Relaxed structures from a DFT study of interstitial Si at the Si core of the Frank partial of vacancy type in SiC (P63mc)

They can include metastable forms and reference structures, such as a clean host or a free molecule. Learned potentials proposed many of the starting structures, and made any amorphous part.

The defect in the dipole's cell (C360Si361, charge -2), relaxed in r2SCAN:
721
Lattice="15.9459 -19.0004 0.0069 16.0182 19.0004 0.1043 0 0 12.3107" pbc="T T T"
Si 19.473 -8.434 0.046
C 14.191 -6.485 0.044
C 21.252 -8.998 0.051
Si 24.797 -8.048 0.067
C 19.475 -6.551 0.061
C 24.798 -6.18 0.07
Si 15.978 -5.928 0.058
Si 21.231 -5.87 0.067
Si 26.533 -5.3 0.085
C 16.021 -4.059 0.086
C 21.238 -4.013 0.078
C 10.705 -3.707 0.06
Si 17.786 -3.437 0.087
C 26.519 -3.393 0.108
Si 12.544 -3.336 0.089
Si 22.979 -3.334 0.086
C 17.852 -1.566 0.11
C 23.067 -1.479 0.113
Si 16.119 -0.934 0.127
Si 21.293 -0.922 0.114
C 28.221 -0.241 0.116
C 16.104 0.93 0.147
C 21.202 0.911 0.124
Si 19.494 1.547 0.125
C 8.988 2.862 0.115
C 24.702 3.133 0.095
C 14.287 3.408 0.141
C 19.48 3.423 0.109
Si 10.733 3.743 0.143
Si 21.247 3.981 0.101
Si 16.028 4.055 0.124
C 10.69 5.6 0.11
Si 7.121 5.743 0.067
C 16.009 5.928 0.105
Si 12.459 6.371 0.108
Si 17.771 6.569 0.097
C 7.128 7.647 0.067
C 12.47 8.247 0.093
C 17.768 8.463 0.084
Si 10.66 8.674 0.088
Si 15.992 9.077 0.086
C 10.662 10.549 0.078
C 12.684 -1.511 0.164
Si 10.976 -0.871 0.219
Si 14.376 1.549 0.177
C 11.038 0.917 0.277
Si 24.299 1.352 0.277
Si 9.219 1.022 0.389
Si 6.357 0.228 1.227
C 7.996 -3.319 1.408
Si 4.456 -2.306 1.428
C 4.502 -0.357 1.358
C 16.802 -16.747 1.491
C 18.627 -14.197 1.528
C 13.244 -14.027 1.52
Si 15.039 -13.483 1.526
C 15.047 -11.563 1.548
C 9.734 -11.09 1.528
Si 13.289 -10.817 1.543
C 7.944 -8.385 1.507
Si 11.513 -8.145 1.541
C 6.162 -5.674 1.482
Si 7.967 -5.225 1.466
C 2.63 -2.901 1.461
Si 0.818 0.325 1.462
C 6.354 2.284 1.482
Si 2.674 2.88 1.482
Si 20.412 -13.517 1.551
C 20.404 -11.588 1.575
Si 18.611 -10.994 1.564
C 18.598 -9.096 1.58
C 13.266 -8.924 1.556
C 23.924 -8.755 1.606
Si 16.829 -8.454 1.575
Si 22.118 -8.309 1.596
C 16.839 -6.567 1.595
C 22.114 -6.445 1.605
C 11.516 -6.263 1.555
Si 18.606 -5.937 1.602
Si 13.335 -5.83 1.585
Si 23.866 -5.721 1.612
C 18.635 -4.068 1.621
C 13.391 -3.982 1.624
C 23.84 -3.912 1.616
Si 15.176 -3.417 1.63
Si 20.388 -3.408 1.623
Si 9.813 -3.012 1.603
Si 25.49 -2.989 1.607
C 29.122 -2.934 1.611
C 20.454 -1.553 1.649
Si 24.222 -1.103 1.588
C 30.955 -0.302 1.601
C 25.315 0.437 1.553
Si 27.229 0.537 1.59
Si 22.201 1.505 1.627
C 27.386 2.531 1.609
Si 29.202 3.031 1.608
Si 8.039 3.305 1.629
C 22.095 3.371 1.637
Si 23.885 3.821 1.635
C 8.032 5.214 1.617
C 23.935 5.668 1.625
C 18.639 5.931 1.636
Si 25.76 6.008 1.626
Si 9.779 6.093 1.641
Si 15.127 6.534 1.642
Si 20.418 6.501 1.629
C 9.797 7.973 1.628
Si 7.983 8.37 1.607
C 15.125 8.419 1.628
C 20.417 8.389 1.618
Si 23.994 8.722 1.618
Si 13.331 8.938 1.628
Si 18.656 9.075 1.62
C 13.322 10.834 1.616
C 18.64 10.976 1.609
Si 11.513 11.289 1.618
Si 22.2 11.414 1.605
Si 16.856 11.634 1.61
C 11.504 13.193 1.619
C 16.839 13.556 1.598
Si 13.218 14.091 1.607
Si 18.635 14.174 1.588
Si 14.983 16.758 1.59
C 15.265 -1.554 1.667
Si 13.542 -0.916 1.7
Si 18.71 -0.936 1.654
C 13.557 0.925 1.729
C 18.666 0.927 1.667
Si 16.943 1.561 1.681
C 11.676 3.318 1.693
C 16.888 3.439 1.663
Si 13.407 3.988 1.678
Si 18.641 4.051 1.651
C 13.371 5.838 1.65
C 9.945 -1.18 1.788
Si 11.822 1.505 1.79
C 8.761 -0.072 2.038
C 7.284 -0.563 2.61
Si 7.178 -2.512 2.903
Si 3.576 0.305 2.934
C 14.059 -16.686 3.038
Si 15.884 -16.096 3.035
Si 8.846 -7.848 3.045
C 8.83 -5.948 3.022
Si 5.309 -4.948 3.014
C 5.345 -3.004 2.976
C 1.743 -0.323 2.985
C 3.597 2.238 3.011
Si 5.409 2.907 3.031
C 15.923 -14.167 3.061
Si 17.719 -13.554 3.07
Si 12.391 -13.289 3.063
C 17.721 -11.634 3.096
C 12.391 -11.372 3.079
Si 15.946 -10.965 3.091
Si 21.266 -10.886 3.123
Si 10.64 -10.565 3.069
C 15.935 -9.07 3.108
C 21.251 -9.001 3.129
C 10.601 -8.671 3.075
Si 14.177 -8.362 3.101
Si 19.473 -8.434 3.123
Si 24.799 -8.046 3.149
C 14.192 -6.485 3.122
C 19.477 -6.548 3.139
Si 15.978 -5.928 3.136
Si 21.235 -5.866 3.145
Si 10.657 -5.571 3.094
C 10.704 -3.707 3.138
Si 28.166 -2.328 3.145
C 23.161 -1.431 3.144
C 28.102 -0.267 3.133
Si 29.985 0.354 3.128
Si 24.483 1.252 3.149
C 24.732 3.108 3.141
Si 26.557 3.331 3.15
C 5.388 4.87 3.082
Si 7.12 5.744 3.143
C 7.128 7.649 3.143
C 21.302 10.848 3.146
Si 19.536 11.587 3.145
C 14.149 13.492 3.147
C 19.526 13.507 3.129
Si 15.927 14.189 3.139
C 15.911 16.116 3.13
Si 17.731 16.751 3.108
C 24.8 -6.18 3.15
Si 26.521 -5.264 3.153
C 16.023 -4.059 3.163
C 21.248 -4.005 3.156
Si 17.788 -3.436 3.164
Si 12.543 -3.336 3.167
Si 22.992 -3.318 3.152
C 26.49 -3.334 3.153
C 17.855 -1.566 3.189
C 12.681 -1.512 3.24
Si 16.122 -0.935 3.206
Si 21.359 -0.906 3.168
C 16.111 0.929 3.225
C 21.275 0.915 3.184
Si 19.546 1.54 3.194
C 8.988 2.862 3.192
C 14.289 3.408 3.218
C 19.491 3.418 3.186
Si 10.732 3.743 3.221
Si 21.258 3.973 3.179
Si 16.03 4.055 3.201
C 26.617 5.265 3.161
C 10.69 5.6 3.187
C 21.277 5.848 3.168
C 16.009 5.929 3.183
Si 23.075 6.336 3.16
Si 12.459 6.373 3.186
Si 17.772 6.569 3.173
C 12.469 8.249 3.171
C 23.075 8.213 3.158
C 17.768 8.463 3.161
Si 10.66 8.676 3.165
Si 21.32 8.956 3.155
Si 15.992 9.078 3.163
C 10.663 10.552 3.153
C 15.974 10.98 3.152
Si 14.173 11.554 3.153
Si 10.974 -0.871 3.296
Si 14.381 1.548 3.255
C 11.036 0.917 3.354
Si 9.218 1.022 3.467
Si 6.358 0.228 4.304
C 4.505 -0.357 4.434
Si 7.967 -5.225 4.544
C 7.996 -3.319 4.486
C 2.631 -2.902 4.541
Si 4.457 -2.307 4.507
Si 0.801 0.324 4.532
C 16.796 -16.75 4.568
C 18.625 -14.198 4.605
C 13.246 -14.026 4.598
Si 15.039 -13.483 4.604
Si 20.41 -13.519 4.628
C 15.048 -11.563 4.626
C 9.734 -11.088 4.605
Si 18.61 -10.995 4.641
Si 13.291 -10.816 4.621
C 13.266 -8.923 4.634
C 7.945 -8.382 4.585
Si 11.513 -8.144 4.62
C 11.516 -6.262 4.634
C 6.162 -5.674 4.56
C 25.355 0.443 4.633
C 6.355 2.284 4.559
Si 2.671 2.878 4.559
C 20.403 -11.59 4.653
C 18.597 -9.096 4.656
C 23.923 -8.757 4.683
Si 16.829 -8.454 4.652
Si 22.118 -8.308 4.673
C 16.84 -6.566 4.672
C 22.115 -6.444 4.682
Si 18.608 -5.934 4.679
Si 13.335 -5.831 4.663
Si 23.865 -5.713 4.688
C 18.64 -4.064 4.697
C 13.39 -3.982 4.701
C 23.84 -3.898 4.691
Si 15.175 -3.418 4.706
Si 20.396 -3.4 4.697
Si 9.813 -3.012 4.68
Si 25.489 -2.968 4.699
C 29.109 -2.932 4.69
C 15.26 -1.555 4.74
C 20.489 -1.543 4.709
Si 24.234 -1.077 4.686
Si 18.732 -0.936 4.72
C 30.914 -0.303 4.665
Si 27.227 0.529 4.671
C 18.692 0.927 4.737
Si 22.265 1.476 4.733
C 27.389 2.536 4.685
Si 29.2 3.032 4.687
Si 8.039 3.305 4.706
C 22.111 3.349 4.709
C 16.892 3.437 4.738
Si 23.895 3.801 4.679
Si 18.644 4.049 4.723
C 8.032 5.213 4.693
C 23.939 5.658 4.688
C 13.371 5.838 4.727
C 18.64 5.93 4.711
Si 25.761 6.01 4.698
Si 9.778 6.092 4.718
Si 15.126 6.535 4.719
Si 20.417 6.505 4.702
C 9.797 7.972 4.704
Si 7.983 8.369 4.684
C 15.123 8.421 4.705
C 20.416 8.392 4.695
Si 23.995 8.727 4.696
Si 13.329 8.941 4.707
Si 18.655 9.076 4.697
C 13.318 10.839 4.694
C 18.64 10.976 4.686
Si 11.508 11.298 4.689
Si 22.2 11.415 4.683
Si 16.856 11.634 4.689
C 11.493 13.211 4.685
C 16.84 13.556 4.679
Si 13.214 14.094 4.687
Si 18.636 14.174 4.667
Si 14.971 16.757 4.67
Si 13.539 -0.916 4.775
C 13.555 0.925 4.803
Si 16.959 1.56 4.753
C 11.676 3.318 4.769
Si 13.407 3.988 4.754
C 9.945 -1.18 4.865
Si 11.821 1.505 4.866
C 8.761 -0.072 5.116
C 7.284 -0.563 5.688
Si 7.178 -2.512 5.981
Si 3.577 0.305 6.006
C 14.059 -16.682 6.118
Si 15.885 -16.094 6.115
C 15.924 -14.165 6.139
Si 17.72 -13.552 6.149
Si 12.39 -13.287 6.139
Si 10.639 -10.566 6.147
Si 8.846 -7.849 6.124
C 8.83 -5.948 6.101
Si 5.31 -4.948 6.093
C 5.346 -3.004 6.055
C 1.744 -0.322 6.051
Si 24.483 1.27 6.078
C 3.598 2.239 6.087
Si 5.409 2.907 6.108
C 17.722 -11.633 6.175
C 12.39 -11.372 6.156
Si 15.946 -10.964 6.169
Si 21.266 -10.888 6.199
C 15.936 -9.069 6.185
C 21.25 -9.003 6.205
C 10.6 -8.672 6.154
Si 14.177 -8.362 6.179
Si 19.473 -8.434 6.2
Si 24.798 -8.05 6.224
C 14.192 -6.485 6.2
C 19.476 -6.549 6.216
C 24.797 -6.186 6.225
Si 15.978 -5.928 6.213
Si 21.233 -5.866 6.221
Si 10.657 -5.571 6.172
Si 26.52 -5.271 6.235
C 16.022 -4.06 6.239
C 21.244 -4.004 6.231
C 10.704 -3.707 6.216
Si 17.786 -3.437 6.237
Si 12.543 -3.336 6.244
Si 22.989 -3.313 6.231
C 26.483 -3.342 6.241
Si 28.156 -2.327 6.243
C 17.848 -1.567 6.248
C 23.164 -1.426 6.237
C 28.096 -0.259 6.216
Si 29.983 0.358 6.214
C 24.718 3.115 6.21
Si 26.552 3.337 6.223
Si 21.255 3.978 6.24
C 5.389 4.87 6.159
C 26.613 5.266 6.236
Si 7.12 5.742 6.22
C 21.277 5.85 6.237
Si 23.076 6.332 6.226
Si 17.771 6.569 6.248
C 7.127 7.646 6.219
C 12.47 8.246 6.248
C 23.076 8.211 6.232
C 17.768 8.463 6.237
Si 10.66 8.672 6.24
Si 21.321 8.955 6.231
Si 15.992 9.078 6.241
C 10.662 10.546 6.223
C 21.302 10.848 6.224
C 15.973 10.981 6.23
Si 14.171 11.556 6.233
Si 19.536 11.586 6.223
C 14.143 13.497 6.228
C 19.527 13.507 6.208
Si 15.922 14.193 6.217
C 15.901 16.12 6.209
Si 17.725 16.752 6.184
C 12.682 -1.512 6.318
Si 16.118 -0.935 6.273
Si 21.363 -0.906 6.251
C 16.108 0.929 6.29
C 21.277 0.921 6.28
Si 14.379 1.549 6.327
Si 19.544 1.543 6.274
C 8.988 2.862 6.27
C 14.288 3.408 6.294
C 19.49 3.42 6.26
Si 10.732 3.743 6.298
Si 16.029 4.055 6.275
C 10.69 5.599 6.264
C 16.009 5.928 6.258
Si 12.459 6.371 6.263
Si 10.974 -0.871 6.374
C 11.036 0.917 6.431
Si 9.218 1.022 6.544
Si 6.357 0.228 7.382
C 4.501 -0.357 7.511
C 16.807 -16.742 7.644
C 6.163 -5.675 7.638
Si 7.967 -5.225 7.622
C 7.996 -3.319 7.564
C 2.63 -2.901 7.617
Si 4.456 -2.306 7.584
Si 0.821 0.328 7.6
C 6.354 2.284 7.637
Si 2.677 2.883 7.635
C 18.629 -14.194 7.683
C 13.245 -14.02 7.675
Si 15.042 -13.477 7.682
Si 20.413 -13.517 7.706
C 15.048 -11.559 7.704
C 20.405 -11.588 7.731
C 9.734 -11.092 7.684
Si 18.612 -10.992 7.718
Si 13.289 -10.817 7.699
C 18.598 -9.095 7.733
C 13.266 -8.924 7.713
Si 16.829 -8.454 7.73
C 7.944 -8.386 7.663
Si 22.115 -8.314 7.749
Si 11.512 -8.145 7.698
C 16.838 -6.567 7.75
C 11.516 -6.263 7.712
Si 13.335 -5.831 7.741
C 30.963 -0.29 7.725
C 25.266 0.481 7.687
Si 23.878 3.813 7.741
C 11.506 13.165 7.744
Si 18.634 14.174 7.744
C 23.92 -8.766 7.757
C 22.107 -6.452 7.758
Si 18.605 -5.938 7.757
Si 23.857 -5.731 7.762
C 18.632 -4.069 7.774
C 13.391 -3.982 7.779
C 23.821 -3.924 7.763
Si 15.176 -3.417 7.783
Si 20.384 -3.409 7.768
Si 9.813 -3.012 7.758
Si 25.481 -3.027 7.802
C 29.081 -2.913 7.789
C 15.265 -1.554 7.816
C 20.435 -1.553 7.757
Si 24.255 -1.111 7.802
Si 18.698 -0.936 7.782
Si 27.234 0.571 7.754
C 18.658 0.928 7.802
Si 16.937 1.562 7.822
C 27.383 2.551 7.757
Si 29.207 3.043 7.765
Si 8.039 3.305 7.784
C 11.676 3.318 7.847
C 16.886 3.439 7.813
C 22.083 3.38 7.787
Si 13.407 3.987 7.831
Si 18.638 4.053 7.796
C 8.032 5.213 7.771
C 23.933 5.662 7.761
C 13.372 5.837 7.804
C 18.639 5.932 7.787
Si 25.758 6.005 7.776
Si 9.779 6.091 7.796
Si 15.128 6.533 7.796
Si 20.418 6.503 7.777
C 9.798 7.971 7.781
Si 7.982 8.364 7.76
C 15.127 8.416 7.783
C 20.417 8.39 7.772
Si 23.994 8.721 7.773
Si 13.334 8.933 7.784
Si 18.656 9.075 7.774
C 13.326 10.824 7.771
C 18.64 10.975 7.764
Si 11.517 11.275 7.757
Si 22.201 11.414 7.761
Si 16.855 11.635 7.766
C 16.839 13.556 7.756
Si 13.199 14.103 7.768
Si 14.955 16.768 7.753
C 9.946 -1.18 7.943
Si 13.542 -0.916 7.852
C 13.557 0.925 7.879
Si 11.821 1.505 7.942
Si 22.143 1.52 7.853
C 8.761 -0.071 8.194
C 7.283 -0.563 8.766
C 5.346 -3.004 9.132
Si 7.178 -2.512 9.058
C 1.743 -0.32 9.132
Si 3.576 0.306 9.086
Si 24.283 1.339 9.05
C 14.099 -16.637 9.193
Si 15.905 -16.068 9.191
C 15.937 -14.148 9.216
Si 17.727 -13.543 9.226
Si 12.385 -13.293 9.218
C 12.386 -11.376 9.234
Si 15.948 -10.963 9.247
Si 10.636 -10.569 9.226
C 10.6 -8.675 9.232
Si 8.845 -7.85 9.201
C 8.83 -5.949 9.178
Si 10.658 -5.571 9.25
Si 5.31 -4.948 9.17
C 23.012 -1.484 9.234
C 28.295 -0.116 9.232
C 3.6 2.241 9.165
Si 5.41 2.908 9.186
C 5.39 4.871 9.238
C 17.726 -11.627 9.252
Si 21.268 -10.885 9.279
C 15.936 -9.069 9.263
C 21.251 -8.999 9.287
Si 14.178 -8.363 9.257
Si 19.472 -8.436 9.279
Si 24.788 -8.069 9.304
C 19.473 -6.553 9.295
C 14.191 -6.485 9.278
C 24.777 -6.217 9.303
Si 15.977 -5.928 9.291
Si 21.229 -5.873 9.298
Si 26.503 -5.378 9.29
C 16.021 -4.059 9.318
C 21.233 -4.018 9.311
C 10.705 -3.707 9.293
C 26.457 -3.541 9.282
Si 17.785 -3.437 9.316
Si 12.544 -3.336 9.322
Si 22.971 -3.335 9.291
C 17.851 -1.565 9.333
Si 21.264 -0.925 9.29
Si 30.074 0.415 9.258
C 21.178 0.912 9.34
Si 19.478 1.552 9.344
C 8.988 2.862 9.348
C 24.696 3.12 9.272
Si 26.539 3.318 9.296
C 19.475 3.426 9.339
Si 21.241 3.988 9.326
C 26.606 5.249 9.318
C 10.69 5.599 9.342
Si 7.121 5.743 9.298
C 16.009 5.927 9.337
C 21.272 5.853 9.321
Si 23.076 6.322 9.31
Si 12.46 6.369 9.341
Si 17.772 6.569 9.327
C 7.128 7.647 9.298
C 12.471 8.244 9.326
C 23.076 8.203 9.312
C 17.769 8.463 9.316
Si 10.661 8.671 9.319
Si 21.321 8.952 9.31
Si 15.992 9.077 9.318
C 10.661 10.545 9.304
C 21.303 10.846 9.301
C 15.973 10.98 9.307
Si 14.17 11.552 9.307
Si 19.536 11.585 9.3
C 14.141 13.492 9.299
C 19.527 13.506 9.285
Si 15.919 14.193 9.292
C 15.904 16.121 9.28
Si 17.726 16.754 9.259
Si 28.037 -2.27 9.357
C 12.684 -1.511 9.396
Si 16.118 -0.934 9.355
C 16.103 0.931 9.371
Si 14.376 1.549 9.406
C 14.287 3.408 9.372
Si 10.732 3.742 9.376
Si 16.028 4.055 9.354
Si 10.976 -0.871 9.451
C 11.037 0.917 9.509
Si 9.219 1.022 9.622
Si 26.012 -0.918 10.133
Si 6.357 0.229 10.46
C 7.996 -3.319 10.641
C 4.502 -0.356 10.59
C 16.809 -16.741 10.723
C 7.944 -8.387 10.74
C 6.163 -5.675 10.715
Si 7.967 -5.225 10.699
C 2.63 -2.901 10.693
Si 4.456 -2.306 10.661
Si 0.817 0.329 10.688
C 6.355 2.284 10.715
Si 2.678 2.883 10.714
C 18.63 -14.193 10.761
C 13.247 -14.02 10.754
Si 15.044 -13.477 10.759
Si 20.414 -13.516 10.785
C 15.048 -11.559 10.781
C 20.406 -11.588 10.809
C 9.729 -11.099 10.761
Si 18.613 -10.992 10.798
Si 13.288 -10.818 10.776
C 18.598 -9.095 10.813
C 13.266 -8.925 10.789
C 23.921 -8.766 10.843
Si 16.829 -8.454 10.808
Si 22.122 -8.303 10.829
Si 11.513 -8.145 10.775
C 16.838 -6.567 10.828
C 22.123 -6.431 10.839
C 11.516 -6.263 10.789
Si 18.604 -5.938 10.835
Si 13.336 -5.83 10.818
Si 23.879 -5.689 10.839
C 23.869 -3.841 10.848
Si 9.814 -3.012 10.836
C 29.102 -2.927 10.838
Si 23.809 -0.953 10.8
C 30.951 -0.286 10.818
C 23.768 0.86 10.841
C 27.379 2.543 10.85
Si 29.217 3.046 10.84
Si 23.875 3.77 10.843
C 8.032 5.214 10.85
C 23.927 5.633 10.848
Si 7.982 8.364 10.842
C 13.324 10.827 10.848
C 18.64 10.976 10.842
Si 11.515 11.278 10.849
Si 22.2 11.413 10.839
Si 16.855 11.635 10.843
C 11.496 13.171 10.844
C 16.839 13.556 10.831
Si 13.201 14.096 10.832
Si 18.634 14.175 10.82
Si 14.963 16.768 10.812
C 18.631 -4.068 10.854
C 13.391 -3.982 10.857
Si 15.176 -3.417 10.862
Si 20.383 -3.411 10.852
Si 25.605 -3.032 10.858
C 15.266 -1.553 10.897
C 20.449 -1.551 10.864
Si 13.542 -0.915 10.931
Si 18.701 -0.936 10.878
Si 27.49 0.571 10.857
C 18.649 0.929 10.893
Si 22.02 1.485 10.881
Si 16.929 1.561 10.909
Si 8.039 3.305 10.862
C 11.676 3.318 10.925
C 22.075 3.341 10.865
C 16.883 3.439 10.895
Si 13.407 3.987 10.91
Si 18.634 4.055 10.881
C 13.372 5.837 10.883
C 18.637 5.932 10.868
Si 25.751 5.995 10.857
Si 9.779 6.092 10.874
Si 15.128 6.533 10.875
Si 20.415 6.505 10.86
C 9.798 7.972 10.861
C 15.126 8.417 10.861
C 20.416 8.391 10.851
Si 23.993 8.72 10.851
Si 13.333 8.934 10.861
Si 18.655 9.076 10.853
C 9.947 -1.18 11.021
C 13.557 0.926 10.96
Si 11.821 1.505 11.022
C 8.762 -0.071 11.272
C 7.284 -0.563 11.843
Si 7.178 -2.512 12.136
Si 5.309 -4.948 12.247
C 5.345 -3.004 12.209
C 1.744 -0.32 12.214
Si 3.577 0.306 12.166
C 3.599 2.24 12.244
C 14.073 -16.675 12.273
Si 15.894 -16.087 12.267
C 15.928 -14.161 12.293
Si 17.722 -13.55 12.303
Si 12.386 -13.292 12.296
C 17.723 -11.632 12.329
C 12.387 -11.376 12.312
Si 15.947 -10.964 12.325
Si 10.637 -10.568 12.302
C 15.936 -9.07 12.341
C 10.6 -8.674 12.307
Si 14.177 -8.363 12.334
Si 8.845 -7.85 12.278
C 8.83 -5.949 12.255
Si 10.657 -5.571 12.327
Si 5.41 2.908 12.264
C 5.39 4.87 12.316
Si 17.728 16.754 12.336
Si 21.267 -10.885 12.355
Si 28.175 -2.323 12.372
Si 30.04 0.364 12.386
Si 26.543 3.324 12.395
C 26.608 5.254 12.394
C 21.274 5.849 12.398
Si 23.076 6.323 12.391
C 23.076 8.204 12.389
Si 21.321 8.953 12.389
C 21.303 10.846 12.379
C 15.973 10.98 12.384
Si 14.172 11.553 12.383
Si 19.536 11.586 12.378
C 14.143 13.493 12.374
C 19.526 13.507 12.362
Si 15.922 14.193 12.367
C 15.905 16.121 12.354
